Relaxed structures: amorphous Si57Al27Zn16 oxide

A learned potential made each cell by melting and quenching, and DFT then relaxed it at 0 K.

A cell of the glass, with its volume free (Al10O63Si21Zn6), relaxed in r2SCAN+rVV10:
100
Lattice="10.969 0 0 0 10.969 0 0 0 10.969" pbc="T T T"
O 8.147 3.683 0.028
O 3.011 6.384 0.199
Al 2.98 1.773 0.281
O 5.877 1.982 0.275
O 1.289 1.934 0.356
O 9.46 6.322 0.414
O 0.312 8.239 0.458
O 6.306 10.403 0.475
Al 10.504 9.801 0.689
O 3.87 0.367 0.753
O 6.292 5.285 0.846
O 8.658 9.425 0.835
Si 5.412 0.625 1.054
Zn 3.245 4.823 1.269
Al 8.53 2.74 1.399
O 8.742 1.063 1.531
O 3.35 2.92 1.705
Zn 2.486 7.527 1.713
Si 9.435 6.286 2.027
O 10.897 10.57 2.265
Si 6.683 4.883 2.36
O 2.221 9.182 2.44
O 6.962 3.221 2.546
O 10.829 5.609 2.475
Si 8.268 8.956 2.463
O 5.695 0.912 2.64
O 9.729 3.212 2.557
O 9.344 7.77 2.625
O 6.713 8.512 2.607
O 8.139 5.519 2.652
O 3.065 5.963 2.815
O 2.04 0.861 2.994
Si 2.449 2.417 3.034
Al 9.423 0.572 3.072
O 1.283 3.493 3.099
Si 1.382 10.341 3.085
Si 10.813 4.161 3.224
O 5.505 5.132 3.391
O 8.606 10.07 3.508
Si 6.452 1.98 3.56
Si 4.194 5.967 3.988
O 4.73 7.5 4.045
O 7.852 1.434 4.149
Si 6.082 8.349 4.121
O 3.229 2.558 4.427
O 10.103 1.153 4.732
O 1.003 10.057 4.672
O 10.505 4.513 4.757
O 5.656 9.734 4.832
O 5.673 2.333 4.925
O 7.245 7.612 4.955
O 3.747 5.387 5.374
Si 8.736 1.604 5.537
O 9.865 8.03 5.483
Si 4.21 1.995 5.559
Al 0.391 8.796 5.805
O 3.98 0.412 5.9
Zn 0.557 0.604 5.986
O 8.666 3.145 5.996
Si 9.548 4.51 6.04
Si 8.48 7.402 5.968
O 8.591 5.786 6.143
Si 4.9 10.045 6.239
O 1.632 7.723 6.326
O 3.968 8.806 6.731
O 8.37 0.658 6.774
O 1.151 2.189 6.812
O 3.928 2.75 6.969
Zn 3.192 4.713 6.99
O 0.095 9.962 7.181
O 10.548 4.471 7.304
Si 2.843 7.838 7.352
O 8.08 8.07 7.407
O 5.939 10.321 7.393
Si 0.459 3.265 7.888
Al 7.14 0.398 8.009
O 3.229 6.372 8.044
Al 2.76 2.193 8.202
Zn 9.449 9.564 8.165
O 1.939 3.818 8.406
O 6.269 1.728 8.616
Zn 1.299 9.971 8.834
O 1.946 0.809 8.941
O 2.33 8.395 8.86
O 10.6 2.44 8.985
Al 7.945 7.352 9.02
O 7.663 5.721 9.342
O 8.055 10.519 9.32
O 9.616 7.937 9.393
Al 2.328 6.681 9.599
O 3.834 2.344 9.721
Si 5.489 2.498 9.744
O 5.778 4.067 9.665
O 0.663 6.225 9.724
Al 0.49 1.305 9.962
O 6.949 8.273 10.088
O 10.83 10.635 10.163
Si 7.063 4.732 10.425
Si 10.554 7.131 10.462
Si 7.446 9.68 10.608

A cell of the glass, with its volume free (Al10O63Si21Zn6), relaxed in r2SCAN+rVV10:
100
Lattice="11.0833 0 0 0 11.0833 0 0 0 11.0833" pbc="T T T"
O 8.728 5.224 0.009
Si 9.14 8.678 0.001
O 8.651 2.537 0.117
O 5.871 8.171 0.148
O 5.525 2.588 0.163
Si 1.828 10.747 0.312
O 9.562 10.173 0.423
O 3.494 4.425 0.531
Zn 7.083 6.502 0.501
Si 5.047 4.062 0.711
Al 2.45 5.788 0.747
Si 5.834 1.162 0.862
Zn 10.194 6.044 0.937
O 0.588 0.491 0.951
O 8.475 7.826 1.218
O 0.949 5.331 1.53
Al 4.898 8.074 1.588
O 2.707 10.34 1.591
Si 8.611 2.205 1.682
O 3.38 7.037 1.708
Si 10.432 10.829 1.663
O 4.631 0.957 1.9
O 7.121 1.378 2.008
O 9.539 0.996 2.238
O 5.583 4.184 2.25
O 6.035 7.085 2.497
O 4.903 9.509 2.539
O 8.701 3.452 2.636
Si 3.901 10.754 2.561
O 10.7 9.647 2.696
Zn 9.045 8.757 2.952
O 10.029 5.851 3.072
Al 0.577 5.224 3.212
Al 3.104 6.658 3.434
Al 7.395 0.595 3.688
O 3.617 5.038 3.725
O 7.935 10.051 3.734
Si 5.122 4.444 3.811
O 1.382 6.73 3.88
O 3.431 0.127 4.046
Si 6.525 7.015 4.012
O 8.134 7.219 4.05
Zn 8.745 3.379 4.5
O 0.748 4.075 4.483
Si 9.341 6.213 4.512
O 3.708 7.829 4.474
O 6.063 5.591 4.554
O 5.983 0.295 4.719
O 5.462 3.199 4.753
O 8.388 1.514 4.937
O 6.122 8.168 5.156
Si 4.447 0.233 5.312
O 10.305 7.298 5.255
O 8.939 4.97 5.4
Si 0.843 7.255 5.388
Zn 7.181 9.781 5.482
Si 4.535 8.34 5.699
O 1.367 8.667 5.886
Si 1.234 4.345 5.996
O 4.385 9.878 6.092
O 2.764 3.858 6.308
O 1.199 5.958 6.313
O 4.226 1.408 6.351
Al 5.449 2.64 6.404
Si 8.229 1.259 6.592
O 8.192 10.694 6.874
O 6.909 2.006 7.026
O 4.409 7.426 7.008
O 0.316 3.567 7.068
O 9.502 1.827 7.392
Al 1.351 9.359 7.475
Si 3.309 3.777 7.831
O 4.976 3.858 7.791
O 2.118 10.869 7.822
Si 10.647 2.673 8.177
Zn 9.146 9.766 8.255
O 6.39 6.373 8.406
Si 5.28 7.53 8.406
O 1.855 7.84 8.377
O 10.906 9.18 8.407
O 2.919 2.406 8.543
O 2.741 5.098 8.564
O 5.775 9.04 8.619
Si 2.063 1.047 8.829
O 0.515 1.563 8.853
Al 6.162 4.755 8.987
O 7.561 3.803 9.119
Si 2.672 6.618 9.075
O 10.121 3.656 9.351
O 4.136 7.094 9.498
Al 0.662 8.188 9.778
O 8.137 9.04 9.823
Si 8.736 3.85 10.192
Al 6.397 9.482 10.191
O 2.567 0.626 10.32
O 1.738 6.595 10.417
O 10.327 7.637 10.648
O 1.42 9.39 10.697
O 5.855 5.085 10.781
O 6.192 11.055 10.941

A cell of the glass, with its volume free (Al10O63Si21Zn6), relaxed in r2SCAN+rVV10:
100
Lattice="10.9218 0 0 0 10.9218 0 0 0 10.9218" pbc="T T T"
O 9.137 4.439 0.039
O 6.668 5.503 0.198
Al 2.823 9.961 0.351
O 2.75 2.533 0.737
Al 9.762 2.98 0.694
Si 8.425 0.243 0.819
O 4.232 0.048 0.909
O 8.493 1.837 0.879
O 4.724 3.935 0.949
O 2.467 5.291 1.014
O 0.34 8.314 1.136
Zn 1.112 1.668 1.297
O 1.449 10.702 1.32
O 9.838 10.623 1.387
Si 3.185 3.926 1.5
Si 5.939 4.814 1.539
O 6.414 7.81 1.545
O 3.151 8.765 1.729
O 7.209 10.504 1.651
Zn 2.759 6.89 1.82
Si 0.189 9.797 1.851
Al 5.602 0.078 2.002
O 10.905 3.093 2.068
O 6.858 3.895 2.488
O 5.092 5.732 2.602
O 5.622 1.588 2.736
Al 6.93 8.566 2.975
O 2.909 3.71 3.096
Si 3.793 9.047 3.217
O 5.327 9.623 3.16
O 8.564 8.813 3.412
O 0.185 9.666 3.428
Si 6.233 2.783 3.558
Si 10.834 3.595 3.666
O 3.747 7.491 3.678
O 9.278 3.962 3.92
O 0.686 5.015 3.925
Si 4.986 6.475 4.038
Si 9.938 8.851 4.242
O 2.926 9.898 4.233
O 6.373 7.295 4.323
O 3.207 1.482 4.385
O 10.584 7.39 4.379
O 0.44 2.347 4.518
Si 3.456 3.066 4.502
O 5.033 3.414 4.459
O 7.371 2.438 4.644
Si 0.427 6.159 5.098
Si 8.327 3.636 5.193
Si 3.134 0.173 5.32
O 4.53 5.83 5.415
O 1.838 6.685 5.645
O 9.723 9.821 5.564
O 7.564 4.974 5.694
O 2.815 3.537 5.95
Al 7.103 6.63 5.955
O 7.055 10.089 5.998
O 8.395 7.743 6.091
O 4.552 10.902 6.072
Zn 0.059 1.624 6.157
O 10.468 5.578 6.285
O 1.92 0.235 6.369
Si 8.431 9.295 6.422
O 9.198 3.11 6.467
Al 3.267 6.385 6.499
Si 5.884 10.678 6.962
O 6.104 7.041 7.316
Al 9.586 4.602 7.355
O 6.348 1.134 7.649
Si 3.183 3.66 7.553
O 4.684 3.146 7.742
O 3.616 7.715 7.668
O 3.023 5.25 7.894
O 0.184 1.342 8.045
O 8.641 9.601 7.967
O 5.512 9.561 8.097
Zn 1.927 0.27 8.222
Si 5.171 7.971 8.204
O 10.833 4.014 8.507
Si 5.85 2.365 8.594
O 2.218 2.812 8.596
O 8.669 5.47 8.597
Si 0.581 2.628 8.95
O 7.019 3.358 9.017
Zn 2.71 6.792 9.227
Si 8.805 9.245 9.509
O 10.432 9.004 9.685
Zn 10.296 5.477 9.807
O 5.144 7.529 9.783
O 2.679 0.276 9.912
O 5.183 1.792 9.921
Al 7.754 4.639 9.856
O 0.81 6.643 9.91
O 7.991 7.972 10.053
O 2.186 8.639 10.218
O 8.348 10.616 10.226
Si 0.635 8.161 10.45
O 0.168 2.366 10.511
Al 3.778 1.402 10.726
Al 6.563 7.378 10.848

A cell of the glass, with its volume free (Al10O63Si21Zn6), relaxed in r2SCAN+rVV10:
100
Lattice="10.9877 0 0 0 10.9877 0 0 0 10.9877" pbc="T T T"
Al 2.514 6.652 0.031
O 0.728 7.017 0.287
O 0.727 3.047 0.471
O 8.394 3.7 0.486
O 10.208 0.843 0.554
Zn 2.911 0.905 0.916
Zn 5.509 6.432 0.98
Si 6.017 1.158 1.34
O 6.234 10.542 1.279
Si 0.047 1.885 1.393
O 3.535 6.386 1.545
Al 8.307 4.835 1.739
Si 0.201 6.326 1.715
O 9.677 5.92 1.796
O 7.313 1.765 2.043
O 1.303 5.152 1.992
O 1.389 1.129 2.062
O 4.569 1.514 2.109
O 6.791 5.61 2.24
O 3.705 3.945 2.368
O 5.958 8.079 2.369
O 10.05 2.242 2.612
Si 2.823 5.273 2.561
Si 6.4 9.628 2.595
O 0.587 7.498 2.788
Si 8.465 2.263 3.087
O 7.96 9.614 3.09
Si 4.196 2.668 3.284
O 8.337 3.884 3.301
Al 6.641 6.823 3.433
O 5.429 10.304 3.731
Al 1.778 0.94 3.806
O 2.928 2.164 4.111
O 5.504 2.924 4.115
O 2.654 5.587 4.144
O 2.673 10.379 4.122
Si 0.047 7.301 4.298
O 8.246 1.436 4.429
O 7.985 7.359 4.379
Si 8.542 8.874 4.438
O 10.199 8.687 4.548
O 10.537 5.853 4.588
O 0.358 0.582 4.718
O 5.552 6.186 4.68
O 4.081 8.347 4.749
Si 4.165 9.975 4.704
Zn 9.134 4.778 4.813
Zn 6.031 4.279 5.187
Zn 1.046 9.678 5.17
O 1.321 7.504 5.357
Si 2.129 6.053 5.616
Si 4.736 7.2 5.659
O 8.152 9.772 5.678
Al 8.053 0.488 5.832
O 7.942 4.074 6.016
O 4.405 10.604 6.145
Al 0.061 1.026 6.405
O 3.523 6.398 6.398
O 1.297 5.011 6.512
O 1.092 2.373 6.672
O 5.702 7.879 6.753
O 9.35 1.149 6.925
O 0.633 10.362 6.917
O 5.804 4.534 7.142
O 6.872 0.603 7.211
Si 1.659 3.664 7.421
Si 7.389 4.293 7.509
Al 5.223 0.036 7.588
O 3.226 3.849 7.715
Al 8.155 1.343 8.264
Al 4.494 4.882 8.285
O 7.928 5.597 8.251
Si 5.572 7.866 8.374
Si 0.882 9.869 8.446
O 7.646 3.013 8.485
O 4.566 1.271 8.578
O 4.913 9.398 8.744
O 2.471 10.002 8.692
O 4.727 6.562 8.785
O 0.394 8.383 8.783
O 0.966 3.573 8.913
O 7.038 7.943 9.033
O 0.106 0.026 9.293
O 8.491 0.407 9.642
O 5.1 3.813 9.601
Si 7.778 6.573 9.555
Si 4.556 2.286 9.789
Si 3.538 9.524 9.804
O 9.244 6.789 10.075
Al 10.5 7.916 10.207
Si 1.766 3.576 10.321
Si 9.83 10.847 10.341
Zn 6.968 3.769 10.367
O 2.476 5.019 10.425
O 3.232 8.062 10.372
O 3.021 2.42 10.456
O 6.736 5.894 10.599
O 5.723 1.799 10.866
O 9.825 9.349 10.892
O 3.764 10.591 10.943

A cell of the glass, with its volume free (Al10O63Si21Zn6), relaxed in r2SCAN+rVV10:
100
Lattice="11.0442 0 0 0 11.0442 0 0 0 11.0442" pbc="T T T"
O 6.727 0.598 0.116
Si 0.745 4.767 0.23
O 4.288 10.766 0.186
O 10.231 5.292 0.283
Si 8.083 1.46 0.383
O 7.469 2.936 0.715
O 0.833 3.241 0.712
Si 0.231 8.513 0.736
O 6.335 9.089 0.725
O 10.812 10.033 0.665
Si 9.232 6.447 0.839
Si 5.748 10.563 0.869
Si 1.638 1.92 1.225
Si 2.553 6.954 1.216
O 1.56 5.67 1.352
O 8.977 0.68 1.5
O 1.637 8.284 1.525
Zn 4.866 5.319 1.577
O 10.233 7.593 1.625
Si 10.392 0.002 1.847
O 8.193 6.056 1.991
O 0.533 1.046 2.074
O 2.927 2.207 2.102
O 3.785 6.759 2.248
O 5.268 3.729 2.411
O 5.728 10.83 2.476
Zn 7.147 3.587 2.687
O 8.812 2.934 3.11
O 10.202 9.997 3.155
Al 4.109 2.693 3.257
Zn 4.9 7.435 3.62
O 6.364 8.445 3.573
Al 8.454 6.14 3.746
Zn 10.67 7.729 3.699
O 10.233 5.684 3.773
Si 6.324 10.031 3.777
O 0.251 3.308 4.042
O 7.811 10.614 4.13
O 5.106 1.717 4.273
Si 9.813 2.602 4.257
O 7.18 5.077 4.259
O 1.767 5.664 4.36
Si 9.362 10.639 4.436
O 10.049 1.031 4.541
O 3.276 3.575 4.496
Si 0.349 4.846 4.5
O 8.83 7.624 4.65
O 4.518 5.917 4.762
Si 3.148 5.031 5.024
O 5.413 10.336 5.09
Si 4.938 0.777 5.546
Al 6.036 5.318 5.524
O 0.248 7.701 5.62
O 9.305 3.122 5.716
O 9.796 9.917 5.849
O 3.45 0.642 6.145
Al 9.659 8.126 6.123
O 0.175 4.822 6.187
O 6.635 6.625 6.497
O 5.548 3.966 6.64
O 2.936 5.188 6.631
Zn 1.369 6.542 6.626
O 5.91 1.33 6.759
Si 9.905 4.069 6.856
O 8.819 5.222 6.999
Al 10.673 10.809 7.244
O 1.177 0.492 7.346
Si 2.66 1.137 7.484
O 2.784 2.74 7.6
Si 6.154 2.679 7.572
Si 7.77 6.288 7.558
O 9.399 0.792 7.681
Al 3.914 4.045 7.731
O 8.864 7.571 7.71
O 7.637 2.721 8.17
O 10.139 3.276 8.24
O 10.783 9.279 8.169
O 1.938 7.355 8.257
Si 9.078 2.048 8.574
O 3.443 0.507 8.784
O 4.225 5.542 8.791
O 7.031 5.544 8.806
O 5.182 3.033 8.851
Al 1.204 8.737 9.012
Al 9.492 8.452 9.249
Al 2.648 6.208 9.379
Si 5.647 6.071 9.539
O 5.825 7.64 9.565
O 8.224 9.53 9.586
O 1.464 5.026 9.847
O 2.158 9.69 10.018
O 9.044 1.666 10.135
O 0.053 7.983 10.236
Si 3.017 11.03 10.254
Al 7.124 8.48 10.392
Zn 6.148 3.351 10.496
O 8.549 7.253 10.627
O 3.162 7.035 10.794
O 2.048 1.086 10.946
O 5.652 5.216 10.923

A cell of the glass, with its volume free (Al10O63Si21Zn6), relaxed in r2SCAN+rVV10:
100
Lattice="10.7564 0 0 0 10.7564 0 0 0 10.7564" pbc="T T T"
Si 6.551 8.101 0.163
O 4.095 6.061 0.282
O 10 6.455 0.343
O 8.404 0.108 0.389
O 10.641 3.777 0.4
O 7.974 8.251 0.941
O 5.79 4.017 0.994
O 1.489 7.907 0.999
Al 7.024 1.071 1.087
Si 10.051 5.067 1.183
Zn 3.447 7.876 1.251
O 5.378 8.538 1.293
Si 3.687 0.49 1.377
O 5.318 0.605 1.47
Si 4.708 5.224 1.511
Si 8.44 9.661 1.519
O 8.57 4.77 1.691
O 3.055 1.835 1.969
Al 7.243 3.886 2.21
O 3.518 4.418 2.284
O 9.813 9.494 2.302
O 7.559 2.18 2.355
O 0.274 5.473 2.429
O 5.754 6.077 2.438
O 3.559 9.969 2.399
O 7.253 10.261 2.482
Al 5.497 9.83 2.574
Zn 1.082 7.269 2.891
Si 3.01 3.056 3.016
O 3.156 7.21 3.193
O 1.491 3.006 3.62
O 10.486 0.836 3.653
O 1.08 9.171 3.744
Si 10.426 9.919 3.75
O 6.823 4.348 3.852
Zn 8.435 1.828 3.989
Si 6.452 5.914 3.951
Zn 10.628 4.895 4.182
Zn 2.855 9.429 4.224
O 3.986 2.848 4.307
O 5.234 9.852 4.358
Si 0.377 2.126 4.46
O 9.878 3.17 4.532
O 7.746 6.742 4.548
Si 3.659 6.665 4.63
O 0.709 6.538 4.768
O 5.269 6.574 4.834
O 9.518 9.465 4.977
O 3.153 5.185 5.077
O 8.153 0.837 5.617
Si 3.965 3.864 5.605
O 3.224 0.162 5.675
O 3.259 7.862 5.676
Si 4.817 10.568 5.736
O 0.91 1.574 5.853
O 5.591 1.171 6.115
Si 8.058 6.894 6.172
O 5.343 4.17 6.272
Si 0.435 6.948 6.301
Al 8.694 9.977 6.416
O 9.614 6.734 6.494
Al 2.421 1.435 6.635
O 3.072 3.103 6.741
O 7.644 8.435 6.725
Si 7.076 1.301 6.769
O 0.737 8.458 6.844
O 7.384 5.744 7.01
O 4.961 9.553 7.037
O 1.267 5.923 7.245
Al 3.962 8.064 7.279
O 7.36 2.705 7.4
Al 6.639 4.269 7.388
O 7.327 10.741 7.742
O 9.753 10.103 7.856
Al 6.414 8.925 8.01
O 5.357 7.332 8.056
Si 0.304 9.209 8.219
O 2.801 1.417 8.369
O 3.536 5.181 8.534
Si 2.216 6.169 8.536
O 2.804 7.682 8.486
Al 3.025 3.351 8.627
O 1.502 10.158 8.699
O 1.336 3.562 8.951
O 9.678 2.279 9.139
O 6.033 4.432 9.089
Zn 8.772 0.662 9.25
Al 5.105 6.062 9.356
O 10.722 8.26 9.473
Si 2.098 0.592 9.596
O 6.504 9.184 9.714
Si 0.225 2.828 9.87
O 4.157 2.929 9.939
O 1.43 6.069 9.914
Si 5.693 3.252 10.202
O 1.042 1.465 10.427
O 6.734 2.066 10.394
O 6.43 6.63 10.368
Si 0.553 7.237 10.595
O 3.185 0.046 10.67
